Relaxed structures from a DFT study of Al vacancy in LiAl (Fd-3m)

They can include metastable forms and reference structures, such as a clean host or a free molecule. Learned potentials proposed many of the starting structures, and made any amorphous part.

A periodic cell (Al53Li54), relaxed in r2SCAN:
107
Lattice="0 9.5155 9.5155 9.5155 0 9.5155 9.5155 9.5155 0" pbc="T T T"
Li 1.583 1.586 1.582
Al 4.746 4.747 1.58
Al 7.939 7.941 1.58
Li 3.107 3.087 3.133
Li 9.598 9.579 3.133
Al 6.331 3.157 3.185
Al 3.171 6.344 3.172
Li 6.348 6.338 3.155
Al 9.53 6.356 3.185
Al 6.343 9.515 3.172
Al 9.527 12.675 3.191
Li 4.75 4.745 4.736
Al 1.58 4.756 4.746
Li 7.941 7.937 4.736
Al 7.93 11.107 4.746
Al 4.712 1.537 4.784
Al 7.93 4.757 4.761
Al 4.759 7.928 4.758
Al 11.15 7.976 4.783
Li 11.226 10.977 4.87
Li 6.321 3.133 6.349
Al 3.17 3.208 6.34
Al 0.011 6.343 6.342
Li 3.159 6.337 6.343
Al 6.343 6.343 6.345
Li 9.554 6.366 6.349
Al 3.171 9.515 6.343
Li 6.35 9.528 6.343
Al 9.479 9.517 6.339
Al 6.343 12.676 6.342
Li 9.53 12.673 6.324
Li 11.236 8.065 7.792
Li 14.138 10.966 7.793
Al 7.95 1.58 7.94
Li 7.946 4.74 7.946
Al 11.107 4.736 7.94
Al 4.757 4.764 7.926
Al 1.58 7.938 7.94
Li 4.743 7.944 7.945
Al 7.923 7.929 7.926
Al 14.239 7.963 7.893
Al 4.748 11.107 7.941
Li 7.929 11.108 7.935
Al 11.134 11.069 7.891
Al 7.928 14.274 7.925
Li 11.095 14.273 7.936
Al 3.174 6.342 9.512
Li 6.345 6.342 9.524
Al 9.537 6.364 9.493
Li 12.688 6.356 9.483
Al 15.846 6.356 9.512
Al 6.345 9.513 9.512
Li 9.542 9.508 9.492
Li 15.846 9.514 9.482
Al 3.174 12.685 9.516
Li 6.34 12.698 9.513
Al 9.529 12.673 9.506
Li 12.694 12.661 9.492
Al 15.838 12.665 9.493
Li 9.505 15.862 9.513
Al 9.516 19.028 9.516
Li 9.576 3.111 9.58
Al 12.684 9.518 9.555
Li 3.107 9.58 9.584
Al 7.938 4.748 11.105
Li 11.101 4.762 11.101
Al 4.748 7.939 11.092
Li 7.93 7.927 11.1
Al 11.102 7.926 11.109
Li 14.28 7.923 11.104
Li 4.769 11.104 11.097
Al 7.928 11.095 11.102
Li 11.094 11.108 11.105
Al 14.276 11.1 11.109
Li 17.441 11.102 11.1
Li 7.929 14.274 11.102
Al 11.107 14.275 11.102
Li 14.275 14.272 11.1
Li 11.098 17.434 11.097
Al 3.177 9.51 12.647
Li 9.506 6.331 12.693
Li 6.306 9.494 12.721
Al 9.519 9.515 12.684
Li 12.686 9.516 12.68
Li 9.511 12.691 12.679
Al 12.687 12.683 12.684
Li 15.871 12.696 12.693
Li 12.708 15.896 12.721
Al 15.838 15.879 12.697
Al 7.938 7.927 14.274
Li 11.1 7.927 14.271
Li 7.935 11.105 14.264
Al 11.101 11.101 14.274
Li 14.275 11.102 14.271
Li 11.097 14.267 14.264
Al 14.275 14.264 14.274
Li 17.445 14.273 14.27
Li 14.137 17.581 14.411
Al 6.385 9.522 15.859
Li 9.503 9.506 15.869
Al 9.516 12.686 15.859
Li 12.696 12.7 15.869
Al 12.68 15.817 15.859
Li 15.834 15.883 15.853
Li 11.099 11.103 17.442
Li 14.278 14.263 17.456
Li 17.454 17.438 17.455

A periodic cell (Al53Li54), relaxed in r2SCAN:
107
Lattice="0 9.5155 9.5155 9.5155 0 9.5155 9.5155 9.5155 0" pbc="T T T"
Al 4.747 4.747 1.541
Li 1.61 1.61 1.609
Al 7.918 7.918 1.597
Li 9.572 9.572 3.106
Li 3.236 3.236 3.235
Al 6.3 3.211 3.21
Al 3.212 6.299 3.21
Li 6.217 6.216 3.287
Al 4.747 1.541 4.746
Al 1.542 4.747 4.745
Li 7.922 7.921 4.736
Al 11.107 7.938 4.744
Al 7.939 11.106 4.744
Al 7.967 4.759 4.758
Al 4.759 7.966 4.758
Li 11.123 11.123 4.752
Li 6.217 3.288 6.216
Li 3.288 6.217 6.215
Al 3.212 3.211 6.298
Al -0.001 6.342 6.341
Al 6.312 6.311 6.31
Al 12.677 6.344 6.342
Li 6.351 9.531 6.35
Al 9.516 9.516 6.339
Li 12.688 9.502 6.337
Al 6.344 12.676 6.343
Li 9.503 12.687 6.338
Li 9.532 6.351 6.35
Al 7.918 1.598 7.917
Li 7.922 4.737 7.92
Al 11.107 4.745 7.937
Al 1.598 7.918 7.917
Li 4.737 7.922 7.92
Al 7.919 7.919 7.918
Li 11.097 7.936 7.934
Al 14.274 7.926 7.925
Al 4.746 11.106 7.937
Li 7.936 11.096 7.935
Al 11.116 11.115 7.912
Li 14.277 11.125 7.902
Al 7.927 14.274 7.925
Li 11.126 14.277 7.902
Al 4.759 4.759 7.965
Al 9.516 6.34 9.515
Li 12.688 6.339 9.501
Li 6.351 6.351 9.53
Al 6.341 9.516 9.515
Li 9.519 9.519 9.518
Al 12.688 9.518 9.517
Li 15.868 9.507 9.505
Li 6.339 12.687 9.501
Al 9.518 12.688 9.516
Li 12.68 12.679 9.519
Al 15.858 12.686 9.522
Al 6.343 15.857 9.513
Li 9.507 15.867 9.505
Al 12.687 15.858 9.522
Li 9.572 3.108 9.57
Li 3.108 9.572 9.571
Al 7.938 4.745 11.105
Li 11.123 4.752 11.122
Al 4.746 7.938 11.106
Li 7.936 7.936 11.095
Al 11.116 7.913 11.114
Li 14.277 7.903 11.124
Li 4.753 11.123 11.122
Al 7.913 11.116 11.114
Li 11.097 11.096 11.095
Al 14.276 11.102 11.101
Li 17.442 11.1 11.098
Li 7.904 14.277 11.124
Al 11.102 14.276 11.101
Li 14.273 14.272 11.094
Li 11.1 17.442 11.098
Al 6.344 6.343 12.675
Li 9.503 6.339 12.686
Li 6.34 9.502 12.686
Al 9.518 9.518 12.686
Li 12.679 9.521 12.678
Al 15.859 9.523 12.685
Li 9.521 12.679 12.678
Al 12.684 12.684 12.683
Li 15.87 12.693 12.692
Al 19.015 12.689 12.688
Al 9.524 15.858 12.685
Li 12.694 15.869 12.693
Al 12.691 19.015 12.689
Al 7.927 7.926 14.273
Li 11.126 7.903 14.275
Li 7.904 11.125 14.276
Al 11.102 11.102 14.275
Li 14.273 11.095 14.271
Li 11.096 14.272 14.271
Al 14.274 14.273 14.272
Li 17.45 14.27 14.27
Li 14.272 17.45 14.27
Al 6.343 9.514 15.857
Li 9.507 9.506 15.867
Al 12.686 9.523 15.857
Al 9.524 12.686 15.857
Li 12.694 12.694 15.868
Li 15.86 15.86 15.858
Li 11.1 11.099 17.441
Li 14.271 14.271 17.448
Li 17.446 17.445 17.445
Al 12.69 12.69 19.014
Al 19.027 19.026 19.025

A periodic cell (Al53Li54), relaxed in r2SCAN:
107
Lattice="0 9.5155 9.5155 9.5155 0 9.5155 9.5155 9.5155 0" pbc="T T T"
Al 6.344 6.343 0.017
Li 1.582 1.59 1.587
Al 4.748 4.75 1.58
Al 7.937 7.939 1.58
Li 3.114 3.102 3.1
Li 9.585 9.574 3.099
Al 3.182 6.345 3.169
Li 6.342 6.345 3.156
Al 6.343 9.506 3.169
Al 12.692 9.511 3.18
Al 4.749 1.583 4.748
Al 1.625 4.746 4.744
Li 4.737 4.741 4.739
Al 11.104 7.939 4.747
Li 7.946 7.95 4.739
Al 7.94 11.062 4.744
Al 7.93 4.758 4.755
Al 4.759 7.928 4.754
Li 11.075 11.128 4.772
Li 9.349 12.854 6.177
Al 6.344 0.02 6.341
Al 3.182 3.172 6.342
Li 6.342 3.159 6.343
Al 6.344 6.343 6.341
Li 9.528 6.345 6.343
Al 12.668 6.344 6.341
Li 3.166 6.35 6.348
Li 6.337 9.522 6.348
Al 9.515 9.505 6.342
Li 12.695 9.508 6.334
Al 7.937 1.583 7.937
Li 7.946 4.741 7.949
Al 4.759 4.756 7.926
Al 11.105 4.751 7.936
Al 1.569 7.926 7.923
Li 4.739 7.949 7.946
Al 7.931 7.928 7.926
Li 11.103 7.932 7.929
Al 14.295 7.907 7.905
Al 4.761 11.119 7.924
Li 7.942 11.129 7.902
Al 11.078 11.124 7.904
Li 14.271 11.099 7.929
Li 11.074 14.261 7.902
Al 7.928 14.275 7.97
Al 6.343 3.172 9.503
Al 12.691 3.182 9.509
Al 3.173 6.338 9.512
Al 9.515 6.345 9.503
Li 12.694 6.337 9.506
Li 6.337 6.351 9.52
Al 6.349 9.515 9.512
Li 9.519 9.517 9.515
Al 12.684 9.518 9.516
Li 15.865 9.508 9.506
Al 19.021 9.511 9.509
Li 6.326 12.69 9.51
Al 9.517 12.686 9.526
Li 12.685 12.684 9.515
Li 9.513 15.877 9.511
Li 9.586 3.102 9.571
Li 3.12 9.567 9.565
Al 7.941 4.746 11.059
Li 11.075 4.774 11.126
Al 4.761 7.926 11.116
Li 7.941 7.905 11.126
Al 11.078 7.907 11.122
Li 14.271 7.932 11.097
Li 4.758 11.095 11.092
Al 7.928 11.103 11.1
Li 11.102 11.101 11.098
Al 14.295 11.124 11.122
Li 17.428 11.128 11.125
Li 7.93 14.273 11.094
Al 11.1 14.275 11.1
Li 14.298 14.261 11.126
Li 11.109 17.445 11.092
Li 6.326 9.514 12.687
Al 9.517 9.529 12.683
Li 12.685 9.517 12.682
Al 6.343 12.687 12.684
Li 9.519 12.684 12.681
Al 12.673 12.686 12.683
Al 18.988 12.73 12.728
Al 15.895 15.823 12.714
Al 9.516 15.86 12.684
Li 12.689 15.876 12.688
Li 9.347 6.179 12.853
Li 16.023 12.854 12.851
Li 11.074 7.904 14.259
Al 7.928 7.973 14.272
Li 7.93 11.097 14.271
Al 11.1 11.103 14.272
Li 14.298 11.129 14.258
Li 11.105 14.273 14.271
Al 14.23 14.275 14.272
Li 14.293 17.425 14.28
Li 15.998 15.721 15.717
Al 15.894 12.716 15.821
Al 19.002 15.823 15.821
Li 9.513 9.513 15.874
Al 12.688 9.515 15.851
Al 9.516 12.687 15.858
Li 12.689 12.69 15.874
Li 11.109 11.094 17.443
Li 14.292 14.283 17.423
Li 17.435 17.426 17.423

A periodic cell (Al53Li54), relaxed in r2SCAN:
107
Lattice="0 9.5155 9.5155 9.5155 0 9.5155 9.5155 9.5155 0" pbc="T T T"
Al 6.343 6.343 0.01
Li 1.585 1.585 1.535
Al 4.724 4.724 1.604
Al 7.961 7.962 1.604
Li 6.343 6.343 3.156
Al 12.673 9.53 3.199
Al 9.529 12.673 3.2
Li 2.947 2.948 3.271
Li 9.738 9.738 3.271
Al 4.792 1.577 4.742
Li 4.716 4.716 4.731
Al 1.577 4.792 4.742
Al 11.11 7.896 4.741
Li 7.97 7.97 4.731
Al 7.895 11.11 4.742
Al 7.93 4.757 4.757
Al 4.757 7.93 4.757
Li 12.566 9.638 6.198
Li 9.637 12.565 6.198
Al 6.353 0.009 6.344
Li 6.35 3.166 6.349
Al 9.515 3.172 6.343
Li 3.165 6.35 6.349
Al 6.343 6.343 6.34
Li 9.522 6.338 6.349
Al 12.678 6.334 6.344
Al 0.009 6.353 6.344
Al 3.171 9.515 6.343
Li 6.337 9.522 6.348
Al 9.554 9.554 6.295
Al 12.648 12.648 6.294
Al 6.334 12.678 6.344
Al 7.943 1.58 7.941
Al 4.741 4.742 7.911
Li 7.942 4.745 7.95
Al 11.107 4.744 7.941
Al 1.58 7.943 7.941
Li 4.744 7.943 7.95
Al 7.945 7.946 7.911
Al 14.253 7.949 7.909
Li 11.106 7.956 7.901
Al 4.744 11.107 7.941
Li 7.956 11.106 7.901
Li 14.247 11.096 7.902
Li 11.096 14.247 7.901
Al 7.949 14.253 7.909
Al 11.101 11.101 7.957
Li 6.343 6.344 9.515
Al 9.52 6.346 9.513
Li 12.696 6.333 9.507
Al 6.345 9.521 9.513
Li 9.511 9.512 9.519
Al 12.683 9.52 9.523
Li 15.869 9.506 9.507
Li 6.333 12.696 9.507
Al 9.52 12.683 9.522
Li 12.69 12.691 9.519
Al 15.857 12.682 9.513
Li 9.506 15.87 9.507
Al 12.682 15.857 9.514
Li 9.571 3.116 9.582
Li 3.116 9.571 9.583
Al 7.945 4.742 11.113
Li 11.115 4.736 11.132
Al 4.742 7.945 11.114
Li 7.923 7.924 11.091
Al 11.102 7.93 11.101
Li 14.271 7.931 11.096
Li 4.737 11.116 11.132
Al 7.93 11.103 11.101
Li 11.101 11.101 11.096
Al 14.272 11.1 11.101
Li 17.466 11.087 11.131
Li 7.931 14.272 11.095
Al 11.099 14.273 11.101
Li 14.279 14.279 11.091
Li 11.087 17.466 11.131
Al 6.343 6.343 12.679
Li 9.495 6.338 12.684
Al 12.688 6.358 12.687
Li 6.338 9.496 12.685
Al 9.516 9.517 12.683
Li 12.687 9.515 12.684
Al 15.845 9.515 12.687
Al 6.358 12.688 12.687
Li 9.515 12.687 12.684
Al 12.685 12.686 12.683
Li 15.864 12.707 12.685
Al 9.514 15.845 12.687
Li 12.707 15.864 12.685
Al 7.928 7.928 14.276
Li 11.099 7.924 14.271
Li 7.924 11.099 14.271
Al 11.101 11.101 14.274
Li 14.278 11.103 14.271
Li 11.103 14.278 14.271
Al 14.274 14.274 14.276
Li 17.462 14.256 14.284
Li 14.256 17.462 14.284
Li 9.505 9.505 15.869
Li 12.697 12.697 15.869
Li 15.859 15.859 15.867
Li 11.101 11.101 17.444
Li 14.27 14.271 17.45
Li 17.447 17.447 17.45
Al 9.514 9.514 19.023
Al 12.687 12.688 19.023

A periodic cell (Al53Li54), relaxed in r2SCAN:
107
Lattice="0 9.5155 9.5155 9.5155 0 9.5155 9.5155 9.5155 0" pbc="T T T"
Al 0.01 0.011 0.01
Al 6.329 6.329 0.016
Al 4.708 4.708 1.613
Al 7.94 7.94 1.583
Li 1.662 1.661 1.66
Li 9.6 9.601 3.117
Li 6.32 6.321 3.163
Li 4.629 4.629 4.628
Li 11.245 11.246 4.612
Al 4.708 1.614 4.707
Al 1.614 4.708 4.707
Li 7.946 7.946 4.741
Al 11.105 7.926 4.746
Al 7.926 11.106 4.746
Al 7.935 4.759 4.757
Al 4.758 7.936 4.758
Al 6.329 0.018 6.328
Li 6.321 3.165 6.32
Al 0.018 6.329 6.328
Li 3.164 6.321 6.319
Al 6.33 6.33 6.329
Li 9.525 6.345 6.343
Al 12.672 6.344 6.342
Li 6.345 9.525 6.344
Al 9.537 9.537 6.318
Li 12.686 9.526 6.306
Al 6.343 12.672 6.343
Li 9.526 12.686 6.306
Al 12.688 12.688 6.38
Al 7.94 1.584 7.939
Li 7.945 4.742 7.944
Al 11.105 4.747 7.925
Al 4.758 4.759 7.935
Al 1.584 7.94 7.939
Li 4.742 7.945 7.944
Al 7.934 7.933 7.932
Li 11.095 7.93 7.929
Al 14.267 7.928 7.927
Al 4.747 11.105 7.925
Li 7.93 11.096 7.928
Al 11.101 11.102 7.933
Li 14.277 11.092 7.933
Al 7.928 14.268 7.927
Li 11.091 14.277 7.933
Li 6.345 6.345 9.523
Al 9.537 6.32 9.536
Li 12.686 6.307 9.525
Al 6.32 9.536 9.535
Li 9.518 9.519 9.518
Al 12.681 9.519 9.518
Li 15.872 9.503 9.502
Li 6.307 12.686 9.524
Al 9.518 12.681 9.518
Li 12.685 12.686 9.508
Al 15.856 12.687 9.514
Li 9.503 15.872 9.503
Al 12.687 15.856 9.515
Li 9.6 3.118 9.599
Li 3.118 9.599 9.598
Al 7.926 4.747 11.104
Al 4.747 7.926 11.104
Li 7.93 7.93 11.095
Al 11.101 7.933 11.101
Li 14.276 7.934 11.09
Al 7.933 11.101 11.1
Li 11.102 11.102 11.101
Al 14.274 11.101 11.1
Li 17.44 11.1 11.098
Li 7.934 14.277 11.091
Al 11.101 14.274 11.1
Li 14.274 14.275 11.098
Li 11.099 17.441 11.099
Li 11.243 4.615 11.243
Li 4.616 11.242 11.241
Al 6.343 6.343 12.671
Li 9.526 6.307 12.685
Al 12.688 6.381 12.687
Li 6.307 9.526 12.685
Al 9.518 9.519 12.68
Li 12.685 9.509 12.684
Al 15.855 9.515 12.686
Al 6.38 12.688 12.687
Li 9.509 12.685 12.684
Al 12.686 12.686 12.684
Li 15.873 12.698 12.697
Al 18.962 12.699 12.698
Al 9.515 15.856 12.686
Li 12.698 15.873 12.697
Al 12.7 18.962 12.699
Al 7.928 7.928 14.267
Li 11.092 7.935 14.275
Li 7.934 11.092 14.276
Al 11.101 11.101 14.273
Li 14.274 11.099 14.273
Li 11.099 14.274 14.273
Al 14.276 14.277 14.275
Li 17.427 14.283 14.282
Li 14.283 17.427 14.283
Li 9.504 9.504 15.871
Al 12.687 9.516 15.855
Al 9.515 12.687 15.855
Li 12.698 12.698 15.872
Li 15.868 15.868 15.867
Li 11.1 11.1 17.439
Li 14.283 14.284 17.425
Li 17.447 17.447 17.446
Al 12.7 12.7 18.961

A periodic cell (Al53Li54), relaxed in r2SCAN:
107
Lattice="0 9.5155 9.5155 9.5155 0 9.5155 9.5155 9.5155 0" pbc="T T T"
Al 6.344 6.343 0.025
Al 4.723 4.722 1.612
Al 7.965 7.964 1.612
Li 2.766 2.766 2.766
Li 9.924 9.922 2.764
Li 6.344 6.343 3.165
Al 4.723 1.612 4.722
Al 1.612 4.722 4.722
Li 4.679 4.678 4.678
Li 8.009 8.009 4.678
Al 11.075 7.964 4.722
Al 7.965 11.074 4.722
Al 7.933 4.754 4.754
Al 4.755 7.932 4.754
Li 11.101 11.101 4.845
Al 6.344 0.025 6.343
Li 6.344 3.165 6.343
Al 0.025 6.343 6.343
Li 3.166 6.343 6.343
Al 6.344 6.343 6.343
Li 9.522 6.343 6.343
Al 12.662 6.343 6.343
Li 6.344 9.521 6.343
Li 12.711 9.492 6.322
Al 6.344 12.662 6.343
Li 9.492 12.71 6.322
Al 9.512 9.512 6.363
Al 12.691 12.69 6.362
Al 4.755 4.754 7.932
Al 7.933 7.932 7.932
Li 11.105 7.931 7.931
Al 14.278 7.924 7.924
Li 7.932 11.104 7.931
Al 11.102 11.101 7.927
Li 14.271 11.098 7.931
Al 7.925 14.277 7.924
Li 11.098 14.27 7.931
Al 7.965 1.612 7.964
Li 8.009 4.678 8.009
Al 11.075 4.722 7.965
Al 1.613 7.964 7.964
Li 4.678 8.008 8.008
Al 4.723 11.074 7.964
Li 6.344 6.343 9.521
Li 12.711 6.322 9.492
Al 9.512 6.363 9.512
Al 6.363 9.512 9.512
Li 9.516 9.515 9.515
Al 12.685 9.517 9.517
Li 15.881 9.491 9.492
Li 6.322 12.71 9.491
Al 9.518 12.685 9.517
Li 12.688 12.687 9.515
Al 15.84 12.69 9.512
Al 12.691 15.839 9.511
Li 9.492 15.88 9.491
Li 9.924 2.762 9.923
Li 2.764 9.924 9.924
Al 7.965 4.722 11.074
Li 11.101 4.845 11.101
Li 7.932 7.931 11.104
Al 11.102 7.928 11.101
Li 14.271 7.931 11.098
Al 4.722 7.964 11.074
Li 4.846 11.101 11.101
Al 7.928 11.101 11.101
Li 11.102 11.101 11.101
Al 14.275 11.101 11.101
Li 17.358 11.101 11.101
Li 7.932 14.271 11.097
Al 11.102 14.274 11.101
Li 14.271 14.271 11.104
Li 11.102 17.356 11.1
Al 6.344 6.343 12.662
Li 9.492 6.322 12.71
Al 12.691 6.362 12.69
Li 6.322 9.491 12.71
Al 9.518 9.517 12.685
Li 12.688 9.515 12.687
Al 15.84 9.512 12.69
Al 6.364 12.69 12.69
Li 9.516 12.687 12.687
Al 12.685 12.685 12.685
Li 15.881 12.711 12.71
Al 19.002 12.716 12.716
Al 9.512 15.839 12.69
Li 12.711 15.88 12.711
Al 12.717 19.002 12.716
Al 7.925 7.924 14.278
Li 11.098 7.931 14.27
Li 7.932 11.097 14.271
Al 11.102 11.101 14.274
Li 14.271 11.105 14.271
Li 11.105 14.271 14.271
Al 14.278 14.278 14.278
Li 17.425 14.293 14.293
Li 14.294 17.424 14.294
Al 12.691 9.511 15.838
Al 9.513 12.69 15.839
Li 9.492 9.491 15.88
Li 12.711 12.711 15.88
Li 15.86 15.858 15.859
Li 11.102 11.1 17.356
Li 14.294 14.293 17.424
Li 17.425 17.424 17.424
Al 12.717 12.716 19.002
Al 19.002 19.001 19.002

A periodic cell (Al53Li54), relaxed in r2SCAN:
107
Lattice="0 9.5155 9.5155 9.5155 0 9.5155 9.5155 9.5155 0" pbc="T T T"
Al 6.329 6.326 0.007
Al 9.539 9.511 0.032
Li 1.644 1.662 1.642
Al 4.713 4.705 1.62
Al 7.933 7.929 1.591
Li 9.558 9.608 3.146
Li 6.323 6.323 3.183
Al 9.521 6.35 3.188
Al 6.335 9.51 3.176
Al 11.376 11.23 4.473
Al 4.687 1.636 4.704
Li 4.635 4.625 4.659
Al 1.628 4.684 4.695
Al 11.097 7.951 4.733
Al 7.899 11.117 4.741
Al 7.941 4.75 4.753
Al 4.753 7.931 4.764
Li 7.981 7.97 4.78
Al 6.312 0.024 6.317
Li 6.314 3.161 6.324
Al 9.518 3.173 6.348
Al 0.026 6.322 6.313
Li 3.147 6.299 6.318
Al 6.345 6.335 6.324
Li 9.537 6.34 6.333
Al 12.66 6.367 6.318
Al 3.173 9.518 6.347
Li 6.344 9.529 6.342
Al 9.614 9.627 6.25
Li 12.66 9.557 6.326
Li 9.609 12.604 6.254
Al 12.663 12.667 6.391
Al 7.945 1.573 7.945
Al 11.118 4.743 7.929
Al 4.767 4.766 7.928
Li 7.941 4.755 7.941
Al 1.576 7.923 7.927
Li 4.765 7.92 7.924
Al 14.263 7.931 7.923
Al 7.966 7.959 7.901
Li 11.064 7.96 7.901
Al 4.76 11.114 7.919
Li 7.96 11.09 7.901
Li 14.273 11.101 7.938
Al 7.945 14.254 7.911
Li 11.08 14.265 7.939
Al 11.107 11.103 7.979
Al 6.34 3.178 9.509
Al 3.18 6.346 9.502
Al 9.539 6.334 9.521
Li 12.686 6.32 9.523
Li 6.355 6.374 9.496
Al 6.334 9.53 9.514
Li 9.518 9.524 9.538
Al 12.677 9.515 9.529
Li 15.865 9.492 9.505
Li 3.15 9.555 9.506
Li 6.318 12.691 9.521
Al 9.513 12.682 9.54
Li 12.688 12.696 9.516
Li 9.499 15.87 9.51
Li 9.574 3.14 9.579
Al 7.931 4.757 11.085
Al 4.752 7.939 11.071
Li 7.923 7.925 11.085
Al 11.107 7.927 11.108
Li 14.276 7.926 11.093
Al 7.923 11.103 11.107
Li 11.109 11.103 11.115
Al 14.277 11.095 11.098
Li 17.425 11.101 11.093
Li 7.925 14.288 11.11
Al 11.101 14.284 11.103
Li 14.281 14.3 11.078
Li 11.13 17.434 11.126
Li 11.234 4.627 11.226
Li 4.639 11.192 11.24
Li 9.536 6.307 12.693
Al 6.333 6.359 12.67
Al 12.686 6.371 12.695
Li 6.321 9.534 12.69
Al 9.513 9.513 12.677
Li 12.699 9.502 12.68
Al 6.371 12.683 12.7
Li 9.507 12.691 12.675
Al 12.697 12.696 12.678
Li 15.851 12.708 12.685
Al 18.983 12.666 12.701
Li 12.688 15.868 12.697
Li 12.738 18.935 12.709
Al 7.93 7.929 14.269
Li 11.099 7.953 14.273
Li 7.954 11.101 14.281
Al 11.105 11.101 14.268
Li 14.269 11.099 14.269
Li 11.094 14.259 14.276
Al 14.272 14.284 14.278
Li 17.444 14.261 14.28
Li 14.248 17.467 14.259
Al 15.851 12.677 15.848
Li 9.512 9.504 15.871
Li 12.704 12.693 15.87
Li 15.864 15.873 15.858
Li 11.097 11.105 17.448
Li 14.274 14.29 17.418
Li 17.451 17.445 17.445
Al 12.712 12.69 18.975

A periodic cell (Al53Li54), relaxed in r2SCAN:
107
Lattice="0 9.5155 9.5155 9.5155 0 9.5155 9.5155 9.5155 0" pbc="T T T"
Al 6.332 6.339 0.009
Li 1.573 1.655 1.503
Al 4.726 4.715 1.622
Al 7.963 7.955 1.617
Li 6.322 6.323 3.178
Li 9.754 9.776 3.326
Al 2.381 2.309 3.89
Li 4.574 4.561 4.584
Al 4.829 1.621 4.733
Al 1.632 4.775 4.694
Al 7.946 4.752 4.747
Li 7.975 7.96 4.74
Al 4.755 7.945 4.753
Al 11.065 7.868 4.77
Al 7.864 11.101 4.758
Li 12.476 9.728 6.124
Li 9.698 12.518 6.145
Li 6.346 3.193 6.339
Al 9.515 3.177 6.35
Al 0.018 6.328 6.329
Li 3.184 6.327 6.322
Al 6.325 6.322 6.31
Al 12.667 6.348 6.321
Al 3.17 9.516 6.345
Al 9.548 9.553 6.299
Li 9.505 6.32 6.365
Li 6.339 9.511 6.359
Al 12.642 12.625 6.358
Al 7.952 1.575 7.947
Al 4.74 4.745 7.912
Al 11.123 4.737 7.932
Al 1.582 7.921 7.926
Li 4.771 7.926 7.934
Al 7.941 7.94 7.923
Li 11.102 7.952 7.895
Al 14.238 7.953 7.904
Al 4.751 11.116 7.917
Li 7.952 11.11 7.907
Li 14.263 11.07 7.9
Al 7.949 14.242 7.907
Li 11.091 14.253 7.91
Li 7.93 4.769 7.951
Al 11.085 11.091 7.991
Al 3.176 6.341 9.504
Al 9.551 6.32 9.537
Li 12.688 6.31 9.537
Li 6.329 6.362 9.501
Al 6.311 9.548 9.538
Li 9.506 9.498 9.531
Al 12.675 9.521 9.522
Li 15.873 9.484 9.502
Li 3.164 9.554 9.514
Li 6.298 12.672 9.544
Al 9.519 12.684 9.529
Li 12.689 12.682 9.524
Al 15.847 12.681 9.506
Li 9.503 15.866 9.51
Al 9.537 19.017 9.527
Li 9.549 3.183 9.564
Al 7.918 4.753 11.097
Al 4.737 7.942 11.085
Li 7.916 7.917 11.068
Al 11.114 7.939 11.104
Li 14.283 7.947 11.082
Al 7.943 11.106 11.099
Li 11.094 11.093 11.097
Al 14.274 11.09 11.095
Li 17.449 11.072 11.105
Li 7.935 14.291 11.095
Al 11.104 14.277 11.1
Li 14.275 14.29 11.085
Li 11.11 17.445 11.137
Li 11.313 4.54 11.313
Li 4.52 11.258 11.361
Li 9.527 6.316 12.653
Al 6.322 6.363 12.674
Al 12.704 6.407 12.675
Li 6.34 9.521 12.655
Al 9.515 9.511 12.674
Li 12.695 9.513 12.677
Al 15.847 9.515 12.69
Al 6.41 12.689 12.685
Li 9.513 12.693 12.674
Al 12.691 12.687 12.683
Li 15.84 12.697 12.684
Al 18.961 12.664 12.72
Al 9.523 15.849 12.7
Li 12.688 15.867 12.7
Li 12.7 18.95 12.755
Al 7.942 7.922 14.265
Li 11.1 7.94 14.267
Li 7.949 11.1 14.281
Al 11.099 11.099 14.271
Li 14.277 11.09 14.278
Li 11.085 14.274 14.284
Al 14.274 14.281 14.277
Li 17.444 14.271 14.292
Li 14.241 17.495 14.283
Al 6.356 9.513 15.853
Li 9.514 9.501 15.875
Li 12.704 12.7 15.858
Al 15.844 12.678 15.851
Li 15.859 15.882 15.869
Li 14.284 14.296 17.42
Li 11.102 11.116 17.451
Li 17.46 17.432 17.462
Al 12.724 12.701 18.968
